Relaxed structures from a DFT study of Si on Al's site in YAl3N4 (Cm)

They can include metastable forms and reference structures, such as a clean host or a free molecule. Learned potentials proposed many of the starting structures, and made any amorphous part.

A periodic cell (Al26N36SiY9, charge -1), relaxed in r2SCAN:
72
Lattice="0 -9.8123 0 9.1326 0 5.0285 -8.6343 -4.9061 5.0669" pbc="T T T"
Y 0.02 -0.011 0.02
Y 0.05 -6.51 0.053
N 0.131 -8.186 1.367
N 0.154 -4.861 1.395
N 0.224 -1.644 1.393
Al 2 -1.819 1.948
Al 1.84 -8.188 2.098
Al 1.832 -4.7 2.246
Al -1.353 -8.183 2.474
Al -1.343 -4.925 2.479
Al -1.264 -1.659 2.493
N 4.715 -8.146 3.446
N 4.715 -4.897 3.425
N -1.102 -9.831 3.533
N -1.324 -6.587 3.486
N -1.166 -3.291 3.472
N 1.958 -2.948 3.464
N 4.705 -1.597 3.46
N -4.578 -9.833 3.892
N -4.65 -6.5 3.886
N 1.174 -8.238 4.004
N -4.626 -3.251 3.962
N 7.218 -3.245 4
N 1.198 -5.245 4.056
Al -5.479 -8.187 4.34
Al -5.516 -4.883 4.447
Al 0.457 -3.529 4.425
Al -5.507 -11.417 4.486
Si 0.441 -9.793 4.537
Al 6.335 -8.154 4.469
Al 6.321 -4.886 4.466
Al 6.301 -1.615 4.492
Al 0.269 -6.675 4.565
Y 2.958 -11.4 4.878
Y -2.692 -13.052 5.05
Y 3.168 -8.117 5.023
Y 3.146 -4.774 4.971
Y -2.701 -9.768 5.083
Y -8.581 -8.169 5.063
Y -2.818 -6.522 5.101
N -5.664 -8.211 6.217
N 3.361 -9.772 6.334
N 3.358 -6.459 6.335
N -2.564 -11.422 6.407
N -2.573 -8.146 6.443
N -2.557 -4.861 6.411
N 3.367 -3.138 6.362
N -5.824 -11.454 6.54
N 0.058 -9.744 6.521
N 6.037 -8.172 6.492
N -5.794 -4.928 6.534
N 6.04 -4.873 6.497
N 0.134 -3.262 6.503
N 6.112 -1.612 6.537
N 0.069 -6.548 6.58
Al -0.851 -11.435 7.141
Al 5.056 -9.83 7.068
Al 5.058 -6.49 7.085
Al 5.056 -3.214 7.103
Al -0.896 -8.131 7.202
Al -0.855 -4.893 7.159
Al 1.903 -13.029 7.49
Al -4.07 -11.426 7.507
Al 1.897 -9.783 7.46
Al -4.113 -8.157 7.51
Al 1.888 -6.501 7.464
Al -4.029 -4.875 7.542
N 2.005 -8.15 8.418
N 1.997 -11.396 8.491
N 1.994 -4.862 8.476
N -1.413 -14.699 9.031
N -1.386 -11.424 9.025

A periodic cell (Al26N36SiY9, charge +1), relaxed in HSE06:
72
Lattice="0 -9.8123 0 9.1326 0 5.0285 -8.6343 -4.9061 5.0669" pbc="T T T"
N 0.155 -8.158 1.292
N 0.143 -4.911 1.292
N 0.154 -1.664 1.29
Al 1.825 -8.212 2.07
Al 1.825 -4.909 2.091
Al 1.824 -1.606 2.069
Al -1.301 -8.141 2.415
Al -1.327 -4.912 2.417
Al -1.301 -1.683 2.414
N -1.188 -9.819 3.369
N -1.195 -6.536 3.426
N 4.684 -4.911 3.429
N -1.196 -3.288 3.425
N 4.658 -8.185 3.476
N 4.657 -1.64 3.475
N 1.167 -11.318 3.965
N -4.728 -9.814 3.953
N 1.168 -8.31 3.965
N -4.603 -6.51 3.975
N 1.294 -4.907 3.965
N -4.603 -3.307 3.975
Si 0.266 -9.815 4.408
Al 6.311 -8.165 4.425
Al 6.311 -4.909 4.409
Al 6.311 -1.651 4.424
Al 0.375 -6.545 4.481
Al -5.523 -4.909 4.475
Al 0.373 -3.272 4.48
Al -5.469 -11.56 4.625
Al -5.47 -8.07 4.625
Y -2.69 -9.819 5.042
Y -2.688 -6.509 5.041
Y -2.688 -3.313 5.04
Y 3.131 -11.42 5.054
Y 3.131 -8.21 5.053
Y 3.231 -4.913 5.058
N -0.273 -9.814 6.106
N -2.685 -11.481 6.354
N 3.541 -9.817 6.356
N -2.685 -8.154 6.352
N 3.365 -6.575 6.375
N -2.577 -4.911 6.431
N 3.366 -3.247 6.373
N 6.098 -8.154 6.491
N 0.097 -6.564 6.499
N -5.83 -4.909 6.524
N 6.025 -4.909 6.474
N 0.097 -3.253 6.499
N 6.098 -1.666 6.49
N -5.843 -11.475 6.585
N -5.842 -8.155 6.586
Al -0.937 -11.433 7.03
Al 5.243 -9.816 7.038
Al -0.938 -8.195 7.03
Al 5.077 -6.548 7.115
Al -0.864 -4.908 7.147
Al 5.077 -3.271 7.114
Al -4.085 -11.465 7.537
Al -4.085 -8.171 7.535
Al 1.898 -6.56 7.503
Al -4.059 -4.912 7.535
Al 1.899 -3.264 7.502
Al 2.684 -9.818 7.933
N 2.11 -11.48 8.544
N 2.109 -8.157 8.544
N 1.996 -4.912 8.467
N -1.431 -11.434 8.925
N -1.434 -8.193 8.925
N -1.437 -4.907 9.006
Y 0.496 -11.441 10.023
Y 0.495 -8.193 10.023
Y 0.493 -4.91 10.076

A periodic cell (Al26N36SiY9, net moment 1 μB), relaxed in HSE06:
72
Lattice="0 -9.8123 0 9.1326 0 5.0285 -8.6343 -4.9061 5.0669" pbc="T T T"
N 0.162 -8.12 1.256
N 0.147 -4.907 1.316
N 0.163 -1.695 1.259
Al 1.872 -8.159 1.989
Al 1.874 -1.653 1.99
Al 1.85 -4.905 2.069
Al -1.35 -8.118 2.33
Al -1.35 -1.7 2.331
Al -1.328 -4.909 2.436
N -1.151 -9.814 3.192
N -1.214 -6.558 3.429
N -1.214 -3.26 3.43
N 4.65 -8.194 3.455
N 4.694 -4.908 3.463
N 4.652 -1.624 3.454
N 1.234 -11.345 3.864
N 1.232 -8.276 3.863
N -4.515 -9.81 4.022
N 7.193 -9.811 3.965
N 7.112 -6.588 4.025
N -4.579 -6.524 3.982
N 1.27 -4.903 3.956
N -4.58 -3.284 3.982
N 7.114 -3.221 4.025
Si 0.347 -9.812 4.098
Al -5.434 -11.45 4.532
Al -5.434 -8.172 4.531
Al 6.269 -8.198 4.493
Al 0.369 -6.556 4.47
Al -5.491 -4.905 4.47
Al 6.29 -4.905 4.503
Al 0.369 -3.254 4.47
Al 6.269 -1.612 4.492
Y -2.516 -9.813 5.023
Y -2.677 -13.079 5.081
Y 3.147 -11.419 5.055
Y 3.144 -8.207 5.055
Y -2.675 -6.55 5.08
Y 3.2 -4.907 5.052
N -2.561 -11.42 6.408
N 3.351 -9.814 6.42
N -2.561 -8.208 6.408
N 3.361 -6.559 6.365
N -2.564 -4.908 6.419
N 3.361 -3.255 6.366
N 6.002 -8.18 6.512
N 0.111 -6.566 6.53
N -5.821 -4.906 6.482
N 6.017 -4.906 6.527
N 0.112 -3.244 6.532
N 6.002 -1.633 6.512
N -5.785 -11.443 6.554
N -5.785 -8.181 6.552
Al 5.061 -6.542 7.135
Al 5.061 -3.27 7.135
N 0.094 -9.811 7.226
Al 5.062 -9.812 7.158
Al -0.856 -4.905 7.163
Al -0.893 -11.417 7.254
Al -0.893 -8.206 7.253
Al -4.032 -11.438 7.539
Al -4.032 -8.191 7.538
Al 1.92 -6.555 7.523
Al -4.062 -4.909 7.518
Al 1.919 -3.261 7.524
Al 1.923 -9.814 7.635
N 2.13 -11.488 8.548
N 2.131 -8.14 8.547
N 2.022 -4.908 8.476
Y 0.494 -11.402 9.991
Y 0.495 -8.223 9.992
Y 0.511 -4.907 10.073

A periodic cell (Al26N36SiY9, charge -1), relaxed in HSE06:
72
Lattice="0 -9.8123 0 9.1326 0 5.0285 -8.6343 -4.9061 5.0669" pbc="T T T"
N 0.164 -8.084 1.214
N 0.167 -1.728 1.22
N 0.148 -4.908 1.285
Al 1.855 -8.149 1.988
Al 1.849 -4.905 2.048
Al 1.856 -1.663 1.99
Al -1.343 -8.123 2.296
Al -1.344 -1.692 2.297
Al -1.32 -4.909 2.418
N -1.168 -9.813 3.096
N 4.634 -8.203 3.448
N -1.216 -6.558 3.41
N -1.216 -3.259 3.409
N 4.636 -1.615 3.447
N 4.68 -4.907 3.471
N 1.235 -11.365 3.839
N 1.229 -8.26 3.837
N 1.256 -4.903 3.937
N -4.511 -9.809 4.013
N 7.192 -9.81 3.974
N 7.056 -6.604 4.032
N -4.549 -6.515 3.987
N -4.549 -3.293 3.987
N 7.059 -3.205 4.033
Si 0.259 -9.815 4.202
Al 0.376 -6.577 4.438
Al 0.374 -3.231 4.439
Al -5.404 -11.457 4.55
Al -5.407 -8.165 4.549
Al 6.247 -8.207 4.5
Al -5.477 -4.905 4.476
Al 6.275 -4.905 4.509
Al 6.248 -1.602 4.498
Y 3.125 -11.418 5.046
Y -2.476 -9.82 4.992
Y 3.119 -8.208 5.046
Y 3.176 -4.909 5.045
Y -2.646 -13.067 5.085
Y -2.645 -6.556 5.087
Y -8.613 -4.907 5.056
N -2.559 -11.402 6.411
N 3.341 -9.813 6.417
N -2.556 -8.228 6.408
N 3.364 -6.557 6.359
N -2.563 -4.906 6.422
N 3.364 -3.259 6.359
N 0.114 -13.047 6.546
N 5.985 -8.177 6.502
N 0.114 -6.576 6.545
N -5.831 -4.906 6.468
N 6.015 -4.906 6.526
N 5.984 -1.635 6.5
N -5.768 -11.439 6.553
N -5.768 -8.184 6.55
Al 5.065 -6.543 7.131
Al 5.065 -3.269 7.131
Al 5.063 -9.812 7.157
Al -0.856 -4.905 7.176
Al -0.896 -11.381 7.268
Al -0.896 -8.242 7.269
Al -4.029 -11.436 7.544
Al -4.028 -8.194 7.54
Al 1.933 -6.553 7.529
Al -4.082 -4.909 7.505
Al 1.933 -3.263 7.53
N 0.117 -9.812 7.589
Al 1.972 -9.814 7.695
N 2.035 -4.908 8.479
N 2.183 -11.513 8.561
N 2.181 -8.116 8.561
Y 0.475 -11.375 9.918
Y 0.475 -8.246 9.923

A periodic cell (Al26N36SiY9, net moment 1 μB), relaxed in HSE06:
72
Lattice="0 -9.8123 0 9.1326 0 5.0285 -8.6343 -4.9061 5.0669" pbc="T T T"
N 0.166 -8.166 1.271
N 0.144 -4.894 1.262
N 0.142 -1.666 1.297
Al 1.826 -8.227 2.073
Al 1.819 -4.867 2.075
Al 1.817 -1.612 2.075
Al -1.264 -8.149 2.426
Al -1.29 -4.9 2.433
Al -1.336 -1.685 2.399
Al 4.507 -6.564 2.496
N -1.225 -9.839 3.369
N -1.113 -6.534 3.416
N 4.672 -4.906 3.441
N -1.245 -3.264 3.43
N 4.652 -8.202 3.485
N 4.648 -1.643 3.477
N -4.725 -9.813 3.947
N 1.14 -8.419 3.915
N 1.248 -4.749 3.894
N 1.153 -11.331 3.966
N -4.537 -6.504 4.021
N -4.614 -3.302 3.97
Si 0.246 -9.849 4.392
Al 6.301 -8.17 4.442
Al 0.521 -6.532 4.437
Al 6.294 -4.907 4.433
Al 6.297 -1.652 4.426
Al -5.501 -4.918 4.489
Al 0.346 -3.221 4.462
Al -5.483 -11.557 4.616
Al -5.444 -8.056 4.631
Y 3.083 -8.149 5.039
Y -2.596 -6.51 5.04
Y 3.151 -4.982 5.018
Y 3.124 -11.433 5.063
Y -2.699 -9.826 5.059
Y -2.712 -3.326 5.054
N -0.292 -9.832 6.103
N 3.532 -9.804 6.347
N -2.718 -11.491 6.374
N -2.685 -8.154 6.356
N 3.441 -6.573 6.448
N -2.574 -4.923 6.438
N 3.357 -3.282 6.36
N 6.132 -8.153 6.505
N 0.108 -6.568 6.534
N -5.829 -4.916 6.522
N 6.064 -4.909 6.492
N 0.085 -3.247 6.514
N 6.076 -1.667 6.47
N -5.857 -11.467 6.565
N -5.832 -8.142 6.569
Al -0.963 -11.442 7.039
Al 5.237 -9.803 7.021
Al -0.937 -8.201 7.03
Al 5.122 -6.542 7.139
Al 5.065 -3.294 7.101
Al -0.859 -4.914 7.151
Al -4.089 -8.17 7.539
Al 1.932 -6.557 7.504
Al -4.063 -4.923 7.538
Al 1.911 -3.273 7.501
Al 2.695 -9.805 7.93
N 2.104 -11.47 8.528
N 2.014 -4.913 8.486
N 2.131 -8.147 8.559
N -1.448 -11.434 8.935
N -1.447 -8.197 8.925
N -1.444 -4.909 9.009
Y 0.495 -11.439 10.015
Y 0.492 -8.182 10.005
Y 0.49 -4.915 10.069

A periodic cell (Al26N36SiY9, charge +1), relaxed in DD-RSH-CAM:
72
Lattice="0 -9.8123 0 9.1326 0 5.0285 -8.6343 -4.9061 5.0669" pbc="T T T"
N 0.154 -8.157 1.288
N 0.141 -4.911 1.291
N 0.155 -1.664 1.287
Al 1.817 -8.214 2.071
Al 1.818 -4.909 2.092
Al 1.819 -1.605 2.071
Al -1.298 -8.14 2.412
Al -1.321 -4.91 2.421
Al -1.296 -1.681 2.412
N -1.185 -9.816 3.368
N -1.195 -6.536 3.426
N 4.684 -4.911 3.426
N -1.192 -3.284 3.428
N 4.659 -8.183 3.478
N 4.659 -1.637 3.476
N 1.17 -11.316 3.97
N -4.725 -9.817 3.958
N 1.168 -8.313 3.971
N -4.604 -6.511 3.977
N 1.295 -4.91 3.966
N -4.603 -3.306 3.978
Si 0.261 -9.816 4.404
Al 6.312 -8.167 4.418
Al 6.308 -4.907 4.403
Al 6.31 -1.651 4.42
Al 0.37 -6.547 4.48
Al -5.519 -4.909 4.474
Al 0.375 -3.273 4.48
Al -5.473 -11.563 4.627
Al -5.471 -8.07 4.626
Y -2.686 -9.813 5.045
Y -2.689 -6.504 5.037
Y -2.688 -3.322 5.039
Y 3.133 -11.429 5.055
Y 3.132 -8.213 5.057
Y 3.232 -4.902 5.057
N -0.294 -9.815 6.092
N -2.69 -11.485 6.348
N -2.691 -8.148 6.35
N 3.542 -9.819 6.357
N 3.367 -6.573 6.368
N -2.577 -4.912 6.428
N 3.367 -3.246 6.374
N 6.099 -8.154 6.493
N 0.094 -6.568 6.501
N -5.835 -4.909 6.529
N 6.026 -4.91 6.479
N 0.094 -3.252 6.501
N 6.1 -1.663 6.496
N -5.846 -11.478 6.59
N -5.845 -8.154 6.589
Al -0.947 -11.435 7.028
Al 5.243 -9.815 7.033
Al -0.948 -8.196 7.027
Al 5.074 -6.548 7.115
Al -0.868 -4.909 7.146
Al 5.076 -3.272 7.116
Al -4.084 -11.466 7.533
Al -4.085 -8.168 7.535
Al 1.91 -6.56 7.504
Al -4.054 -4.91 7.535
Al 1.909 -3.262 7.505
Al 2.706 -9.817 7.943
N 2.115 -11.476 8.548
N 2.116 -8.157 8.548
N 2.002 -4.911 8.471
N -1.433 -11.432 8.925
N -1.433 -8.193 8.924
N -1.435 -4.909 9.004
Y 0.496 -11.439 10.02
Y 0.496 -8.196 10.02
Y 0.491 -4.91 10.074

A periodic cell (Al26N36SiY9, net moment 1 μB), relaxed in DD-RSH-CAM:
72
Lattice="0 -9.8123 0 9.1326 0 5.0285 -8.6343 -4.9061 5.0669" pbc="T T T"
N 0.16 -8.122 1.254
N 0.147 -4.907 1.315
N 0.161 -1.693 1.256
Al 1.869 -8.16 1.985
Al 1.871 -1.652 1.985
Al 1.847 -4.905 2.067
Al -1.347 -8.121 2.332
Al -1.346 -1.698 2.333
Al -1.324 -4.909 2.436
N -1.147 -9.815 3.197
N -1.212 -6.559 3.428
N -1.212 -3.26 3.429
N 4.654 -8.194 3.456
N 4.696 -4.908 3.464
N 4.656 -1.623 3.456
N 1.236 -11.342 3.859
N 1.234 -8.278 3.858
N -4.518 -9.81 4.02
N 7.192 -9.81 3.964
N 7.11 -6.588 4.027
N -4.578 -6.524 3.981
N 1.271 -4.903 3.955
N -4.579 -3.284 3.981
N 7.112 -3.22 4.028
Si 0.352 -9.812 4.087
Al -5.437 -11.451 4.527
Al -5.437 -8.171 4.527
Al 6.27 -8.197 4.491
Al 0.367 -6.556 4.465
Al -5.489 -4.905 4.467
Al 6.289 -4.905 4.502
Al 0.367 -3.253 4.466
Al 6.27 -1.613 4.491
Y -2.522 -9.813 5.025
Y -2.676 -13.077 5.08
Y 3.148 -11.418 5.053
Y 3.145 -8.208 5.054
Y -2.674 -6.552 5.079
Y 3.2 -4.907 5.052
N -2.56 -11.419 6.409
N 3.347 -9.814 6.42
N -2.561 -8.208 6.41
N 3.361 -6.56 6.363
N -2.566 -4.908 6.415
N 3.361 -3.254 6.364
N 6.002 -8.181 6.515
N 0.11 -6.566 6.535
N -5.82 -4.906 6.482
N 6.016 -4.905 6.529
N 0.11 -3.244 6.536
N 6.002 -1.632 6.515
N -5.786 -11.444 6.555
N -5.786 -8.18 6.553
Al 5.058 -6.542 7.134
Al 5.058 -3.269 7.134
N 0.09 -9.811 7.25
Al 5.057 -9.812 7.157
Al -0.862 -4.905 7.162
Al -0.896 -11.414 7.26
Al -0.896 -8.208 7.259
Al -4.029 -11.439 7.54
Al -4.029 -8.191 7.539
Al 1.926 -6.555 7.525
Al -4.057 -4.909 7.519
Al 1.925 -3.262 7.525
Al 1.922 -9.815 7.638
N 2.129 -11.488 8.549
N 2.13 -8.14 8.549
N 2.028 -4.908 8.476
Y 0.493 -11.402 9.992
Y 0.494 -8.223 9.992
Y 0.512 -4.907 10.068

A periodic cell (Al26N36SiY9, charge -1), relaxed in DD-RSH-CAM:
72
Lattice="0 -9.8123 0 9.1326 0 5.0285 -8.6343 -4.9061 5.0669" pbc="T T T"
N 0.163 -8.088 1.212
N 0.165 -1.724 1.218
N 0.149 -4.908 1.285
Al 1.852 -8.149 1.984
Al 1.847 -4.905 2.048
Al 1.853 -1.663 1.986
Al -1.339 -8.125 2.296
Al -1.341 -1.69 2.298
Al -1.317 -4.909 2.418
N -1.166 -9.812 3.098
N -1.215 -6.558 3.41
N -1.215 -3.258 3.408
N 4.64 -1.614 3.449
N 4.638 -8.203 3.451
N 4.683 -4.907 3.472
N 1.237 -11.365 3.834
N 1.23 -8.26 3.832
N 1.258 -4.902 3.938
N -4.512 -9.809 4.013
N 7.191 -9.81 3.974
N 7.057 -6.604 4.037
N -4.549 -6.517 3.987
N -4.549 -3.292 3.986
N 7.06 -3.206 4.037
Si 0.261 -9.815 4.191
Al 0.375 -6.578 4.433
Al 0.373 -3.231 4.434
Al -5.408 -11.457 4.544
Al -5.412 -8.165 4.544
Al 6.248 -8.206 4.499
Al -5.475 -4.905 4.474
Al 6.274 -4.905 4.508
Al 6.25 -1.604 4.495
Y 3.124 -11.417 5.045
Y -2.476 -9.822 4.996
Y 3.118 -8.209 5.045
Y 3.177 -4.91 5.044
Y -2.646 -13.063 5.084
Y -2.645 -6.558 5.088
N -2.557 -11.402 6.414
N 3.336 -9.813 6.417
N -2.555 -8.228 6.41
N 3.364 -6.557 6.357
N -2.566 -4.905 6.418
N 3.364 -3.259 6.357
N 5.984 -8.178 6.505
N -5.83 -4.906 6.469
N 6.014 -4.906 6.529
N 5.983 -1.634 6.503
N 0.113 -13.047 6.552
N -5.769 -11.44 6.553
N -5.768 -8.184 6.551
N 0.113 -6.576 6.55
Al 5.062 -6.543 7.131
Al 5.062 -3.268 7.131
Al 5.057 -9.812 7.156
Al -0.862 -4.906 7.175
Al -0.898 -11.38 7.276
Al -0.899 -8.244 7.276
Al -4.026 -11.435 7.545
Al -4.024 -8.193 7.541
Al 1.939 -6.553 7.53
Al -4.077 -4.908 7.507
Al 1.939 -3.263 7.531
N 0.115 -9.812 7.598
Al 1.969 -9.814 7.697
N 2.041 -4.908 8.479
N 2.181 -11.512 8.562
N 2.179 -8.116 8.561
Y 0.475 -11.376 9.92
Y 0.475 -8.247 9.925
Y 0.52 -4.907 10.08

A periodic cell (Al26N36SiY9, net moment 1 μB), relaxed in DD-RSH-CAM:
72
Lattice="0 -9.8123 0 9.1326 0 5.0285 -8.6343 -4.9061 5.0669" pbc="T T T"
N 0.162 -8.167 1.271
N 0.144 -4.893 1.26
N 0.141 -1.666 1.295
Al 1.819 -8.229 2.074
Al 1.816 -4.869 2.076
Al 1.811 -1.609 2.075
Al -1.265 -8.148 2.425
Al -1.287 -4.901 2.428
Al -1.334 -1.683 2.398
Al 4.508 -6.564 2.493
N -1.22 -9.838 3.366
N -1.112 -6.533 3.417
N 4.674 -4.905 3.442
N -1.241 -3.264 3.427
N 4.655 -8.201 3.486
N 4.653 -1.642 3.479
N 1.14 -8.422 3.921
N 1.249 -4.752 3.897
N 1.152 -11.328 3.97
N -4.719 -9.813 3.955
N -4.546 -6.503 4.019
N -4.61 -3.308 3.972
Si 0.242 -9.85 4.39
Al 6.302 -8.168 4.435
Al 0.517 -6.534 4.431
Al 6.294 -4.91 4.428
Al 6.302 -1.654 4.42
Al -5.506 -4.917 4.487
Al 0.346 -3.222 4.458
Al -5.475 -11.561 4.617
Al -5.445 -8.055 4.633
Y 3.083 -8.151 5.035
Y -2.608 -6.519 5.036
Y 3.149 -4.982 5.016
Y 3.123 -11.427 5.067
Y -2.696 -9.829 5.059
Y -2.711 -3.314 5.053
N -0.317 -9.832 6.089
N -2.718 -11.491 6.375
N 3.535 -9.803 6.352
N -2.689 -8.153 6.356
N 3.435 -6.574 6.442
N -2.577 -4.923 6.431
N 3.356 -3.279 6.357
N 6.13 -8.157 6.507
N 0.105 -6.567 6.531
N -5.829 -4.916 6.526
N 6.06 -4.908 6.496
N 0.08 -3.249 6.516
N 6.078 -1.666 6.47
N -5.858 -11.471 6.564
N -5.833 -8.139 6.574
Al -0.966 -11.443 7.041
Al 5.238 -9.805 7.022
Al -0.943 -8.2 7.03
Al 5.114 -6.543 7.137
Al 5.061 -3.292 7.102
Al -0.866 -4.915 7.153
Al -4.086 -8.168 7.541
Al 1.938 -6.558 7.509
Al -4.056 -4.922 7.541
Al 1.918 -3.267 7.504
Al 2.717 -9.805 7.94
N 2.116 -11.468 8.537
N 2.013 -4.911 8.484
N 2.138 -8.15 8.563
N -1.44 -11.433 8.939
N -1.443 -8.201 8.926
N -1.442 -4.908 9.011
Y 0.5 -11.44 10.017
Y 0.494 -8.178 10.001
Y 0.491 -4.918 10.068

A periodic cell (Al26N36SiY9, atomic moments summing to 0.6 μB), relaxed in r2SCAN:
72
Lattice="0 -9.8123 0 9.1326 0 5.0285 -8.6343 -4.9061 5.0669" pbc="T T T"
N 0.164 -8.166 1.271
N 0.146 -4.891 1.257
N 0.144 -1.667 1.303
Al 1.824 -8.228 2.066
Al 1.818 -4.868 2.07
Al 1.819 -1.614 2.075
Al -1.268 -8.144 2.426
Al -1.288 -4.899 2.427
Al -1.34 -1.681 2.4
Al 4.509 -6.562 2.485
N -1.222 -9.835 3.364
N -1.096 -6.529 3.417
N 4.672 -4.908 3.438
N -1.241 -3.263 3.426
N 4.648 -8.195 3.484
N 4.647 -1.641 3.478
N 1.142 -8.412 3.908
N 1.247 -4.753 3.889
N 1.152 -11.336 3.961
N -4.733 -9.814 3.952
N -4.54 -6.503 4.019
N -4.616 -3.307 3.97
Si 0.253 -9.847 4.393
Al 6.295 -8.167 4.443
Al 0.537 -6.534 4.446
Al 6.292 -4.913 4.433
Al 6.295 -1.654 4.428
Al -5.503 -4.92 4.489
Al 0.349 -3.224 4.462
Al -5.479 -11.558 4.617
Al -5.443 -8.057 4.63
Y 3.074 -8.145 5.038
Y -2.594 -6.521 5.04
Y 3.147 -4.988 5.018
Y 3.117 -11.432 5.066
Y -2.704 -9.828 5.052
Y -2.711 -3.315 5.052
N -0.285 -9.831 6.109
N 3.534 -9.802 6.345
N -2.706 -11.489 6.378
N -2.681 -8.157 6.365
N -2.577 -4.922 6.443
N 3.357 -3.286 6.364
N 6.131 -8.155 6.506
N 0.106 -6.566 6.532
N 3.443 -6.573 6.456
N -5.826 -4.918 6.521
N 6.066 -4.908 6.494
N 0.084 -3.252 6.511
N 6.074 -1.668 6.469
N -5.858 -11.469 6.565
N -5.83 -8.144 6.567
Al -0.954 -11.445 7.045
Al 5.235 -9.804 7.026
Al -0.932 -8.2 7.038
Al 5.124 -6.541 7.14
Al 5.064 -3.294 7.103
Al -0.861 -4.913 7.156
Al -4.091 -8.168 7.543
Al 1.929 -6.555 7.501
Al -4.066 -4.919 7.544
Al 1.907 -3.272 7.499
Al 2.699 -9.804 7.933
N 2.107 -11.473 8.526
N 2.014 -4.912 8.482
N 2.132 -8.143 8.556
N -1.45 -11.436 8.935
N -1.455 -8.2 8.928
N -1.453 -4.908 9.013
Y 0.493 -11.441 10.011
Y 0.489 -8.173 9.997
Y 0.487 -4.921 10.066
